Relaxed surfaces of YRu2P2 (I4/mmm)

Miller indices refer to the conventional cell with roughly a = 4.0 Å, c = 9.5 Å. A slab's termination, or an adsorbate's site, needn't be the most stable one. Unless it was free, the lattice is the bulk crystal's, which may come from another functional.

A (001) slab with N added as an adsorbate (NP8Ru8Y4), relaxed in RPBE with the first 12 atoms held:
21
Lattice="4.0676 4.0676 0 -4.0676 4.0676 0 0 0 23.7653" pbc="T T F"
P 0 0 6.521
P 0 4.068 6.521
Ru 0 2.034 7.67
Ru -2.034 4.068 7.67
Ru 2.034 4.068 7.67
Ru 0 6.101 7.67
P -2.034 2.034 8.803
P 2.034 2.034 8.803
Y 0 0 10.023
Y 0 4.068 10.023
P -2.034 2.034 11.242
P 2.034 2.034 11.242
Ru 1.983 4.068 12.336
Ru -0.007 2.048 12.446
Ru -0.007 6.088 12.446
Ru -2.029 4.068 12.52
P 0 0 13.621
P 0.003 4.068 13.819
Y 2.175 2.231 14.713
Y 2.175 5.904 14.713
N 3.553 4.068 15.251

A (001) slab with N added as an adsorbate (NP8Ru8Y4), relaxed in RPBE with the first 12 atoms held:
21
Lattice="4.0676 4.0676 0 -4.0676 4.0676 0 0 0 23.7653" pbc="T T F"
P 0 0 6.521
P 0 4.068 6.521
Ru 0 2.034 7.67
Ru -2.034 4.068 7.67
Ru 2.034 4.068 7.67
Ru 0 6.101 7.67
P -2.034 2.034 8.803
P 2.034 2.034 8.803
Y 0 0 10.023
Y 0 4.068 10.023
P -2.034 2.034 11.242
P 2.034 2.034 11.242
Ru 0.004 2 12.384
Ru 2.068 4.063 12.384
Ru -2.047 4.065 12.481
Ru 0.003 6.114 12.481
P -0.003 4.071 13.616
P -0.004 0.004 13.826
Y -1.998 1.998 14.674
Y 1.855 2.213 14.731
N 0.249 3.818 15.263

A (001) slab with N added as an adsorbate (NP8Ru8Y4), relaxed in RPBE with the first 12 atoms held:
21
Lattice="4.0676 4.0676 0 -4.0676 4.0676 0 0 0 23.7653" pbc="T T F"
P 0 0 6.521
P 0 4.068 6.521
Ru 0 2.034 7.67
Ru -2.034 4.068 7.67
Ru 2.034 4.068 7.67
Ru 0 6.101 7.67
P -2.034 2.034 8.803
P 2.034 2.034 8.803
Y 0 0 10.023
Y 0 4.068 10.023
P -2.034 2.034 11.242
P 2.034 2.034 11.242
Ru 0 2.008 12.429
Ru -2.059 4.068 12.429
Ru 2.059 4.068 12.429
Ru 0 6.127 12.429
P 0 4.068 13.61
P 0 0 13.831
Y -2.034 2.034 14.698
Y 2.034 2.034 14.698
N 0 4.068 15.279
